Relaxed structures: P42/mnm RuO2(110) on I-42m Ag2BaGeS4(001)

5 cells of RuO2(110) on 2 of Ag2BaGeS4(001), with [1-11] along [010]; the film is strained by −2.0% and −3.6% in the plane and +1.1% along its normal. The learned potential PET-MAD placed the film on the substrate, for up to three pairs of terminations. DFT then relaxed up to 6 Å on each side of the interface, with the rest of the substrate held and the rest of the film rigid, and the same atoms of each slab alone.

The interface (24 Ag, 12 Ba, 12 Ge, 80 O, 40 Ru and 48 S atoms), relaxed in r2SCAN+rVV10:
216
Lattice="6.8125 0 0 0 13.6251 0 0 0 50.4" pbc="T T F"
S 1.258 1.415 7.394
S 5.536 5.429 7.381
S 1.258 8.227 7.394
S 5.536 12.242 7.381
Ag 6.803 3.42 7.477
Ag 6.803 10.233 7.477
Ge 6.805 0.008 8.559
Ge 6.805 6.82 8.559
Ba 3.406 3.408 8.82
Ba 3.406 10.221 8.82
S 5.498 1.253 9.892
S 1.311 5.57 9.875
S 5.498 8.065 9.892
S 1.311 12.382 9.875
Ag 0 3.415 10.581
Ag 0 10.227 10.581
Ag 3.403 0 10.69
Ag 3.403 6.813 10.69
S 2.094 2.119 11.464
S 4.715 4.698 11.465
S 2.094 8.931 11.464
S 4.715 11.51 11.465
Ba 0 0 12.694
Ge 3.406 3.406 12.694
Ba 0 6.813 12.694
Ge 3.406 10.219 12.694
S 4.7 2.113 13.945
S 2.113 4.7 13.945
S 4.7 8.925 13.945
S 2.113 11.512 13.945
Ag 3.406 0 14.694
Ag 0 3.406 14.694
Ag 3.406 6.813 14.694
Ag 0 10.219 14.694
S 1.293 1.293 15.444
S 5.519 5.519 15.444
S 1.293 8.106 15.444
S 5.519 12.332 15.444
Ge 0 0 16.695
Ba 3.406 3.406 16.695
Ge 0 6.813 16.695
Ba 3.406 10.219 16.695
S 5.519 1.293 17.946
S 1.293 5.519 17.946
S 5.519 8.106 17.946
S 1.293 12.332 17.946
Ag 3.406 0 18.695
Ag 0 3.406 18.695
Ag 3.406 6.813 18.695
Ag 0 10.219 18.695
S 2.113 2.113 19.444
S 4.7 4.7 19.444
S 2.113 8.925 19.444
S 4.7 11.512 19.444
Ba 0 0 20.695
Ge 3.406 3.406 20.695
Ba 0 6.813 20.695
Ge 3.406 10.219 20.695
S 4.7 2.113 21.946
S 2.113 4.7 21.946
S 4.7 8.925 21.946
S 2.113 11.512 21.946
Ag 3.406 0 22.695
Ag 0 3.406 22.695
Ag 3.406 6.813 22.695
Ag 0 10.219 22.695
S 1.293 1.293 23.445
S 5.519 5.519 23.445
S 1.293 8.106 23.445
S 5.519 12.332 23.445
Ge 0 0 24.696
Ba 3.406 3.406 24.696
Ge 0 6.813 24.696
Ba 3.406 10.219 24.696
S 1.439 5.549 25.776
S 5.41 1.228 25.907
S 5.615 8.183 25.942
Ag 3.59 6.737 25.996
Ag 0.137 3.247 26.083
S 1.257 12.418 26.064
Ag 3.111 0.35 26.749
S 5.011 4.618 26.962
S 2.065 2.623 27.599
S 2.408 8.753 27.759
S 4.375 11.664 27.868
Ag 6.475 10.451 28.333
Ge 3.817 3.772 28.612
Ag 4.51 7.709 28.597
Ba 6.614 0.392 28.809
Ba 0.884 5.937 28.87
Ge 3.146 10.283 29.168
Ag 3.241 13.457 29.696
S 6.509 8.494 29.823
S 1.461 11.607 29.85
S 4.625 5.569 29.857
S 4.252 2.125 29.972
O 1.171 4.241 30.719
O 3.779 9.778 30.776
O 2.322 6.905 31.022
O 5.242 12.592 30.951
O 6.794 1.582 31.072
O 0.016 6.441 32.092
Ru 6.534 8.371 32.11
O 6.224 10.29 32.138
O 2.224 2.089 32.242
Ru 0.585 3.048 32.158
O 5.665 3.769 32.195
Ru 1.677 5.512 32.17
Ru 5.093 5.604 32.199
O 4.783 7.537 32.153
Ru 3.085 8.286 32.165
O 1.475 9.213 32.169
Ru 4.58 11.133 32.164
Ru 5.986 0.249 32.251
Ru 3.947 2.896 32.292
O 3.372 4.729 32.255
Ru 1.159 11.112 32.259
O 2.909 11.947 32.346
O 0.812 13.002 32.274
Ru 2.541 0.202 32.393
O 4.286 0.994 32.423
O 2.41 6.97 33.428
O 3.843 9.704 33.388
O 6.683 1.643 33.467
O 5.274 12.44 33.451
O 1.091 4.292 33.581
O 6.55 8.373 34.126
O 3.852 2.958 34.216
O 5.192 5.667 34.166
O 1.096 11.088 34.191
O 2.461 0.22 34.266
O 4.837 0.743 35.381
Ru 6.573 1.591 35.404
Ru 4.512 4.316 35.436
O 2.843 5.137 35.442
O 0.718 6.196 35.433
Ru 2.455 7.021 35.398
Ru 5.867 7.035 35.4
O 4.194 7.855 35.386
O 2.088 8.912 35.375
Ru 0.412 9.734 35.41
Ru 3.823 9.744 35.354
O 5.56 10.575 35.402
O 3.459 11.637 35.378
Ru 1.779 12.458 35.448
Ru 5.199 12.47 35.394
O 0.121 13.319 35.413
Ru 3.168 1.582 35.456
O 1.497 2.416 35.47
O 6.175 3.47 35.453
Ru 1.102 4.304 35.469
O 2.471 0.211 36.68
O 3.833 2.936 36.68
O 5.196 5.661 36.68
O 6.558 8.386 36.68
O 1.108 11.111 36.68
O 6.554 1.577 37.362
O 1.104 4.302 37.362
O 2.466 7.027 37.362
O 3.829 9.752 37.362
O 5.191 12.477 37.362
Ru 2.467 0.214 38.647
Ru 5.871 0.214 38.6
O 4.198 1.053 38.624
O 2.097 2.102 38.624
Ru 0.421 2.939 38.6
Ru 3.829 2.939 38.647
O 5.561 3.778 38.624
O 3.46 4.827 38.624
Ru 1.784 5.664 38.6
Ru 5.192 5.664 38.647
O 0.111 6.503 38.624
O 4.822 7.552 38.624
Ru 3.146 8.389 38.6
Ru 6.554 8.389 38.647
O 1.473 9.228 38.624
O 6.185 10.277 38.624
Ru 1.104 11.114 38.647
Ru 4.509 11.114 38.6
O 2.836 11.953 38.624
O 0.735 13.002 38.624
O 6.552 1.577 39.834
O 1.102 4.302 39.834
O 2.465 7.027 39.834
O 3.827 9.752 39.834
O 5.19 12.477 39.834
O 2.468 0.212 40.596
O 3.831 2.937 40.596
O 5.193 5.662 40.596
O 6.556 8.387 40.596
O 1.106 11.112 40.596
Ru 6.553 1.572 41.712
Ru 1.103 4.297 41.712
Ru 2.466 7.022 41.712
Ru 3.828 9.747 41.712
Ru 5.191 12.472 41.712
O 4.826 0.731 41.865
Ru 3.147 1.575 41.904
O 1.467 2.413 41.853
O 6.189 3.456 41.865
Ru 4.509 4.3 41.904
O 2.83 5.138 41.853
O 0.739 6.181 41.865
Ru 5.872 7.025 41.904
O 4.192 7.863 41.853
O 2.101 8.906 41.865
Ru 0.422 9.75 41.904
O 5.555 10.588 41.853
O 3.464 11.631 41.865
Ru 1.784 12.475 41.904
O 0.105 13.313 41.853
O 2.457 0.215 43.041
O 3.82 2.94 43.041
O 5.182 5.665 43.041
O 6.545 8.39 43.041
O 1.095 11.115 43.041

The strained slab of P42/mnm RuO2(110) alone (80 O and 40 Ru atoms), relaxed in r2SCAN+rVV10:
120
Lattice="6.8125 0 0 0 13.6251 0 0 0 25.6" pbc="T T F"
O 6.559 1.584 6.769
O 1.109 4.309 6.766
O 2.471 7.034 6.768
O 3.834 9.759 6.767
O 5.196 12.484 6.767
Ru 5.899 0.21 7.886
Ru 0.45 2.936 7.886
Ru 1.812 5.66 7.886
Ru 3.175 8.385 7.886
Ru 4.537 11.111 7.886
O 4.216 1.052 7.998
O 2.134 2.093 7.957
O 5.579 3.777 7.997
O 3.496 4.818 7.956
O 0.129 6.502 7.998
O 4.859 7.543 7.957
O 1.492 9.227 7.998
O 6.221 10.268 7.956
O 2.854 11.952 7.997
O 0.771 12.993 7.957
Ru 2.494 0.21 8.132
Ru 3.857 2.935 8.132
Ru 5.219 5.66 8.132
Ru 6.582 8.385 8.132
Ru 1.132 11.11 8.132
O 6.584 1.571 9.222
O 1.134 4.296 9.223
O 2.496 7.022 9.222
O 3.858 9.747 9.222
O 5.221 12.472 9.223
O 2.474 0.22 9.994
O 3.837 2.945 9.995
O 5.199 5.67 9.995
O 6.562 8.395 9.994
O 1.111 11.12 9.995
O 4.833 0.745 11.176
Ru 3.16 1.58 11.236
Ru 6.567 1.58 11.157
O 1.488 2.416 11.191
O 6.195 3.47 11.177
Ru 1.117 4.305 11.157
Ru 4.522 4.305 11.236
O 2.851 5.141 11.191
O 0.745 6.195 11.176
Ru 2.479 7.03 11.157
Ru 5.885 7.03 11.236
O 4.213 7.866 11.191
O 2.108 8.92 11.176
Ru 0.435 9.755 11.236
Ru 3.842 9.755 11.157
O 5.576 10.591 11.191
O 3.47 11.645 11.177
Ru 1.797 12.48 11.236
Ru 5.204 12.48 11.157
O 0.126 13.316 11.191
O 2.481 0.216 12.461
O 3.844 2.941 12.461
O 5.206 5.666 12.461
O 6.569 8.391 12.461
O 1.119 11.116 12.461
O 6.564 1.583 13.143
O 1.114 4.308 13.143
O 2.477 7.033 13.143
O 3.839 9.758 13.143
O 5.202 12.483 13.143
Ru 2.478 0.219 14.428
Ru 5.882 0.219 14.381
O 4.209 1.058 14.405
O 2.108 2.107 14.405
Ru 0.432 2.944 14.381
Ru 3.84 2.944 14.428
O 5.572 3.783 14.405
O 3.47 4.832 14.405
Ru 1.795 5.669 14.381
Ru 5.203 5.669 14.428
O 0.121 6.508 14.405
O 4.833 7.557 14.405
Ru 3.157 8.394 14.381
Ru 6.565 8.394 14.428
O 1.484 9.233 14.405
O 6.195 10.282 14.405
Ru 1.115 11.119 14.428
Ru 4.52 11.119 14.381
O 2.846 11.958 14.405
O 0.745 13.007 14.405
O 6.563 1.582 15.614
O 1.113 4.307 15.614
O 2.476 7.032 15.614
O 3.838 9.757 15.614
O 5.201 12.482 15.614
O 2.479 0.217 16.376
O 3.842 2.942 16.376
O 5.204 5.667 16.376
O 6.566 8.392 16.376
O 1.117 11.117 16.376
Ru 6.564 1.577 17.493
Ru 1.114 4.302 17.493
Ru 2.476 7.027 17.493
Ru 3.839 9.752 17.493
Ru 5.201 12.477 17.493
O 4.837 0.736 17.646
O 1.478 2.418 17.633
O 6.199 3.461 17.646
O 2.84 5.143 17.633
O 0.749 6.186 17.646
O 4.203 7.868 17.633
O 2.112 8.911 17.646
O 5.565 10.593 17.633
O 3.474 11.637 17.646
O 0.115 13.318 17.633
Ru 3.158 1.58 17.685
Ru 4.52 4.305 17.685
Ru 5.883 7.03 17.685
Ru 0.433 9.755 17.685
Ru 1.795 12.48 17.685
O 2.468 0.221 18.821
O 3.831 2.946 18.821
O 5.193 5.67 18.821
O 6.556 8.396 18.821
O 1.106 11.12 18.821
